Relaxed surfaces of GeSi3 (I-42d)

Miller indices refer to the conventional cell with roughly a = 5.5 Å, c = 11.0 Å. A slab's termination, or an adsorbate's site, needn't be the most stable one. Unless it was free, the lattice is the bulk crystal's, which may come from another functional.

A (100) slab with S added as an adsorbate (Ge6SSi18), relaxed in r2SCAN with the first 14 atoms held:
25
Lattice="5.4937 0 0 0 10.9874 0 0 0 22.1406" pbc="T T F"
Si 1.131 8.943 5.872
Si 5.135 7.185 6.499
Ge 2.37 3.297 6.747
Si 0.424 5.097 7.2
Si 2.988 8.186 7.162
Ge 0.401 10.64 7.304
Si 1.442 1.593 8.321
Si 4.111 4.082 8.394
Si 1.427 6.94 8.432
Si 4.039 9.79 8.507
Si 2.747 0.28 9.82
Si 0 2.707 9.82
Ge 2.747 5.465 9.82
Ge 0 8.359 9.82
Si 1.475 9.776 11.106
Si 1.234 4.194 11.225
Si 4.104 6.898 11.244
Si 4.142 1.462 11.276
Si 2.702 8.316 12.506
Ge 0.064 0.024 12.589
Ge 2.617 2.77 12.599
Si 5.161 5.291 12.653
Si 0.616 7.338 13.145
Si 4.609 9.064 13.684
S 1.425 1.316 13.888
